Relaxed structures: Ag2ZnSnTe4

Biaxial strain was applied to Ag2ZnSnTe4 in the (001) plane. Positive strain is tensile. The atoms and the rest of the lattice relaxed, so that the only stress is the imposed one.

Ag2ZnSnTe4 (I-4), relaxed in SOGGA (VASP):
{"group": "I-4", "cell": {"a": 6.31, "c": 12.35}, "sites": [["Ag", "2a", 0, 0, 0], ["Ag", "2d", 0, 0.5, 0.75], ["Sn", "2c", 0, 0.5, 0.25], ["Te", "8g", 0.2396, 0.247, 0.6188], ["Zn", "2b", 0, 0, 0.5]]}

Ag2ZnSnTe4 (I-4), relaxed in r2SCAN+SOC (our DFT code):
{"group": "I-4", "cell": {"a": 6.429, "c": 12.476}, "sites": [["Ag", "2a", 0, 0, 0], ["Ag", "2d", 0, 0.5, 0.75], ["Sn", "2c", 0, 0.5, 0.25], ["Te", "8g", 0.2413, 0.2413, 0.6195], ["Zn", "2b", 0, 0, 0.5]]}

Ag2ZnSnTe4 (I-4), relaxed in HSEsol (our DFT code):
{"group": "I-4", "cell": {"a": 6.35, "c": 12.344}, "sites": [["Ag", "2a", 0, 0, 0], ["Ag", "2d", 0, 0.5, 0.75], ["Sn", "2c", 0, 0.5, 0.25], ["Te", "8g", 0.2417, 0.7574, 0.3799], ["Zn", "2b", 0, 0, 0.5]]}

Ag2ZnSnTe4 (I-4), relaxed in HSE06 (VASP):
{"group": "I-4", "cell": {"a": 6.445, "c": 12.479}, "sites": [["Ag", "2a", 0, 0, 0], ["Ag", "2d", 0, 0.5, 0.75], ["Sn", "2c", 0, 0.5, 0.25], ["Te", "8g", 0.2393, 0.7562, 0.3795], ["Zn", "2b", 0, 0, 0.5]]}

Ag2ZnSnTe4 (I-4), relaxed in LDA (CP2K):
{"group": "I-4", "cell": {"a": 6.304, "c": 12.32}, "sites": [["Ag", "2a", 0, 0, 0], ["Ag", "2d", 0, 0.5, 0.75], ["Sn", "2c", 0, 0.5, 0.25], ["Te", "8g", 0.2402, 0.2449, 0.6192], ["Zn", "2b", 0, 0, 0.5]]}

Ag2ZnSnTe4 (I-4), +0.75% biaxial strain in the (001) plane, relaxed in r2SCAN (our DFT code):
{"group": "I-4", "cell": {"a": 6.477, "c": 12.334}, "sites": [["Ag", "2a", 0, 0, 0], ["Ag", "2d", 0, 0.5, 0.75], ["Sn", "2c", 0, 0.5, 0.25], ["Te", "8g", 0.2404, 0.7582, 0.3805], ["Zn", "2b", 0, 0, 0.5]]}

Ag2ZnSnTe4 (I-4), +0.75% biaxial strain in the (001) plane, relaxed in PBEsol (our DFT code):
{"group": "I-4", "cell": {"a": 6.387, "c": 12.278}, "sites": [["Ag", "2a", 0, 0, 0], ["Ag", "2d", 0, 0.5, 0.75], ["Sn", "2c", 0, 0.5, 0.25], ["Te", "8g", 0.2399, 0.2459, 0.6188], ["Zn", "2b", 0, 0, 0.5]]}

Ag2ZnSnTe4 (I-4), +0.75% biaxial strain in the (001) plane, relaxed in SOGGA (VASP):
{"group": "I-4", "cell": {"a": 6.357, "c": 12.221}, "sites": [["Ag", "2a", 0, 0, 0], ["Ag", "2d", 0, 0.5, 0.75], ["Sn", "2c", 0, 0.5, 0.25], ["Te", "8g", 0.2398, 0.2466, 0.6187], ["Zn", "2b", 0, 0, 0.5]]}

Ag2ZnSnTe4 (I-4), +0.75% biaxial strain in the (001) plane, relaxed in r2SCAN+SOC (our DFT code):
{"group": "I-4", "cell": {"a": 6.477, "c": 12.349}, "sites": [["Ag", "2a", 0, 0, 0], ["Ag", "2d", 0, 0.5, 0.75], ["Sn", "2c", 0, 0.5, 0.25], ["Te", "8g", 0.2407, 0.7584, 0.3806], ["Zn", "2b", 0, 0, 0.5]]}

Ag2ZnSnTe4 (I-4), +0.75% biaxial strain in the (001) plane, relaxed in HSEsol (our DFT code):
{"group": "I-4", "cell": {"a": 6.398, "c": 12.22}, "sites": [["Ag", "2a", 0, 0, 0], ["Ag", "2d", 0, 0.5, 0.75], ["Sn", "2c", 0, 0.5, 0.25], ["Te", "8g", 0.2412, 0.7571, 0.3801], ["Zn", "2b", 0, 0, 0.5]]}

Ag2ZnSnTe4 (I-4), +0.75% biaxial strain in the (001) plane, relaxed in HSE06 (VASP):
{"group": "I-4", "cell": {"a": 6.492, "c": 12.368}, "sites": [["Ag", "2a", 0, 0, 0], ["Ag", "2d", 0, 0.5, 0.75], ["Sn", "2c", 0, 0.5, 0.25], ["Te", "8g", 0.2387, 0.7559, 0.3796], ["Zn", "2b", 0, 0, 0.5]]}

Ag2ZnSnTe4 (I-4), +0.75% biaxial strain in the (001) plane, relaxed in LDA (CP2K):
{"group": "I-4", "cell": {"a": 6.349, "c": 12.199}, "sites": [["Ag", "2a", 0, 0, 0], ["Ag", "2d", 0, 0.5, 0.75], ["Sn", "2c", 0, 0.5, 0.25], ["Te", "8g", 0.2404, 0.2446, 0.619], ["Zn", "2b", 0, 0, 0.5]]}

Ag2ZnSnTe4 (I-4), +1.5% biaxial strain in the (001) plane, relaxed in r2SCAN (our DFT code):
{"group": "I-4", "cell": {"a": 6.526, "c": 12.206}, "sites": [["Ag", "2a", 0, 0, 0], ["Ag", "2d", 0, 0.5, 0.75], ["Sn", "2c", 0, 0.5, 0.25], ["Te", "8g", 0.2398, 0.7579, 0.3807], ["Zn", "2b", 0, 0, 0.5]]}

Ag2ZnSnTe4 (I-4), +1.5% biaxial strain in the (001) plane, relaxed in PBEsol (our DFT code):
{"group": "I-4", "cell": {"a": 6.434, "c": 12.15}, "sites": [["Ag", "2a", 0, 0, 0], ["Ag", "2d", 0, 0.5, 0.75], ["Sn", "2c", 0, 0.5, 0.25], ["Te", "8g", 0.2402, 0.2455, 0.6186], ["Zn", "2b", 0, 0, 0.5]]}

Ag2ZnSnTe4 (I-4), +1.5% biaxial strain in the (001) plane, relaxed in SOGGA (VASP):
{"group": "I-4", "cell": {"a": 6.405, "c": 12.09}, "sites": [["Ag", "2a", 0, 0, 0], ["Ag", "2d", 0, 0.5, 0.75], ["Sn", "2c", 0, 0.5, 0.25], ["Te", "8g", 0.24, 0.2463, 0.6185], ["Zn", "2b", 0, 0, 0.5]]}

Ag2ZnSnTe4 (I-4), +1.5% biaxial strain in the (001) plane, relaxed in r2SCAN+SOC (our DFT code):
{"group": "I-4", "cell": {"a": 6.525, "c": 12.221}, "sites": [["Ag", "2a", 0, 0, 0], ["Ag", "2d", 0, 0.5, 0.75], ["Sn", "2c", 0, 0.5, 0.25], ["Te", "8g", 0.2402, 0.7582, 0.3808], ["Zn", "2b", 0, 0, 0.5]]}

Ag2ZnSnTe4 (I-4), +1.5% biaxial strain in the (001) plane, relaxed in HSEsol (our DFT code):
{"group": "I-4", "cell": {"a": 6.445, "c": 12.096}, "sites": [["Ag", "2a", 0, 0, 0], ["Ag", "2d", 0, 0.5, 0.75], ["Sn", "2c", 0, 0.5, 0.25], ["Te", "8g", 0.2406, 0.7568, 0.3802], ["Zn", "2b", 0, 0, 0.5]]}

Ag2ZnSnTe4 (I-4), +1.5% biaxial strain in the (001) plane, relaxed in HSE06 (VASP):
{"group": "I-4", "cell": {"a": 6.541, "c": 12.245}, "sites": [["Ag", "2a", 0, 0, 0], ["Ag", "2d", 0, 0.5, 0.75], ["Sn", "2c", 0, 0.5, 0.25], ["Te", "8g", 0.238, 0.7555, 0.3798], ["Zn", "2b", 0, 0, 0.5]]}

Ag2ZnSnTe4 (I-4), +1.5% biaxial strain in the (001) plane, relaxed in LDA (CP2K):
{"group": "I-4", "cell": {"a": 6.397, "c": 12.071}, "sites": [["Ag", "2a", 0, 0, 0], ["Ag", "2d", 0, 0.5, 0.75], ["Sn", "2c", 0, 0.5, 0.25], ["Te", "8g", 0.2406, 0.2442, 0.6189], ["Zn", "2b", 0, 0, 0.5]]}

Ag2ZnSnTe4 (I-4), +2.25% biaxial strain in the (001) plane, relaxed in r2SCAN (our DFT code):
{"group": "I-4", "cell": {"a": 6.574, "c": 12.077}, "sites": [["Ag", "2a", 0, 0, 0], ["Ag", "2d", 0, 0.5, 0.75], ["Sn", "2c", 0, 0.5, 0.25], ["Te", "8g", 0.2392, 0.7576, 0.3808], ["Zn", "2b", 0, 0, 0.5]]}

Ag2ZnSnTe4 (I-4), +2.25% biaxial strain in the (001) plane, relaxed in PBEsol (our DFT code):
{"group": "I-4", "cell": {"a": 6.482, "c": 12.019}, "sites": [["Ag", "2a", 0, 0, 0], ["Ag", "2d", 0, 0.5, 0.75], ["Sn", "2c", 0, 0.5, 0.25], ["Te", "8g", 0.2404, 0.2451, 0.6185], ["Zn", "2b", 0, 0, 0.5]]}

Ag2ZnSnTe4 (I-4), +2.25% biaxial strain in the (001) plane, relaxed in SOGGA (VASP):
{"group": "I-4", "cell": {"a": 6.452, "c": 11.957}, "sites": [["Ag", "2a", 0, 0, 0], ["Ag", "2d", 0, 0.5, 0.75], ["Sn", "2c", 0, 0.5, 0.25], ["Te", "8g", 0.2403, 0.2459, 0.6184], ["Zn", "2b", 0, 0, 0.5]]}

Ag2ZnSnTe4 (I-4), +2.25% biaxial strain in the (001) plane, relaxed in r2SCAN+SOC (our DFT code):
{"group": "I-4", "cell": {"a": 6.574, "c": 12.091}, "sites": [["Ag", "2a", 0, 0, 0], ["Ag", "2d", 0, 0.5, 0.75], ["Sn", "2c", 0, 0.5, 0.25], ["Te", "8g", 0.2396, 0.7579, 0.3809], ["Zn", "2b", 0, 0, 0.5]]}

Ag2ZnSnTe4 (I-4), +2.25% biaxial strain in the (001) plane, relaxed in HSEsol (our DFT code):
{"group": "I-4", "cell": {"a": 6.493, "c": 11.97}, "sites": [["Ag", "2a", 0, 0, 0], ["Ag", "2d", 0, 0.5, 0.75], ["Sn", "2c", 0, 0.5, 0.25], ["Te", "8g", 0.24, 0.7565, 0.3803], ["Zn", "2b", 0, 0, 0.5]]}

Ag2ZnSnTe4 (I-4), +2.25% biaxial strain in the (001) plane, relaxed in HSE06 (VASP):
{"group": "I-4", "cell": {"a": 6.589, "c": 12.123}, "sites": [["Ag", "2a", 0, 0, 0], ["Ag", "2d", 0, 0.5, 0.75], ["Sn", "2c", 0, 0.5, 0.25], ["Te", "8g", 0.2374, 0.7552, 0.3799], ["Zn", "2b", 0, 0, 0.5]]}

Ag2ZnSnTe4 (I-4), +2.25% biaxial strain in the (001) plane, relaxed in LDA (CP2K):
{"group": "I-4", "cell": {"a": 6.444, "c": 11.942}, "sites": [["Ag", "2a", 0, 0, 0], ["Ag", "2d", 0, 0.5, 0.75], ["Sn", "2c", 0, 0.5, 0.25], ["Te", "8g", 0.2408, 0.2439, 0.6187], ["Zn", "2b", 0, 0, 0.5]]}

Ag2ZnSnTe4 (I-4), +2.25% biaxial strain in the (001) plane, other dimensions held, relaxed in r2SCAN (our DFT code):
{"group": "I-4", "cell": {"a": 6.574, "c": 12.461}, "sites": [["Ag", "2a", 0, 0, 0], ["Ag", "2d", 0, 0.5, 0.75], ["Sn", "2c", 0, 0.5, 0.25], ["Te", "8g", 0.2387, 0.7571, 0.3803], ["Zn", "2b", 0, 0, 0.5]]}

Ag2ZnSnTe4 (I-4), +2.25% biaxial strain in the (001) plane, other dimensions held, relaxed in PBEsol (our DFT code):
{"group": "I-4", "cell": {"a": 6.482, "c": 12.405}, "sites": [["Ag", "2a", 0, 0, 0], ["Ag", "2d", 0, 0.5, 0.75], ["Sn", "2c", 0, 0.5, 0.25], ["Te", "8g", 0.2409, 0.2451, 0.619], ["Zn", "2b", 0, 0, 0.5]]}

Ag2ZnSnTe4 (I-4), +2.25% biaxial strain in the (001) plane, other dimensions held, relaxed in SOGGA (VASP):
{"group": "I-4", "cell": {"a": 6.452, "c": 12.349}, "sites": [["Ag", "2a", 0, 0, 0], ["Ag", "2d", 0, 0.5, 0.75], ["Sn", "2c", 0, 0.5, 0.25], ["Te", "8g", 0.2407, 0.2458, 0.6189], ["Zn", "2b", 0, 0, 0.5]]}

Ag2ZnSnTe4 (I-4), +2.25% biaxial strain in the (001) plane, other dimensions held, relaxed in r2SCAN+SOC (our DFT code):
{"group": "I-4", "cell": {"a": 6.574, "c": 12.476}, "sites": [["Ag", "2a", 0, 0, 0], ["Ag", "2d", 0, 0.5, 0.75], ["Sn", "2c", 0, 0.5, 0.25], ["Te", "8g", 0.2392, 0.7575, 0.3804], ["Zn", "2b", 0, 0, 0.5]]}

Ag2ZnSnTe4 (I-4), +2.25% biaxial strain in the (001) plane, other dimensions held, relaxed in HSEsol (our DFT code):
{"group": "I-4", "cell": {"a": 6.493, "c": 12.344}, "sites": [["Ag", "2a", 0, 0, 0], ["Ag", "2d", 0, 0.5, 0.75], ["Sn", "2c", 0, 0.5, 0.25], ["Te", "8g", 0.2396, 0.756, 0.3797], ["Zn", "2b", 0, 0, 0.5]]}

Ag2ZnSnTe4 (I-4), +2.25% biaxial strain in the (001) plane, other dimensions held, relaxed in HSE06 (VASP):
{"group": "I-4", "cell": {"a": 6.589, "c": 12.48}, "sites": [["Ag", "2a", 0, 0, 0], ["Ag", "2d", 0, 0.5, 0.75], ["Sn", "2c", 0, 0.5, 0.25], ["Te", "8g", 0.2367, 0.7547, 0.3793], ["Zn", "2b", 0, 0, 0.5]]}

Ag2ZnSnTe4 (I-4), +2.25% biaxial strain in the (001) plane, other dimensions held, relaxed in LDA (CP2K):
{"group": "I-4", "cell": {"a": 6.444, "c": 12.323}, "sites": [["Ag", "2a", 0, 0, 0], ["Ag", "2d", 0, 0.5, 0.75], ["Sn", "2c", 0, 0.5, 0.25], ["Te", "8g", 0.2411, 0.2441, 0.6192], ["Zn", "2b", 0, 0, 0.5]]}
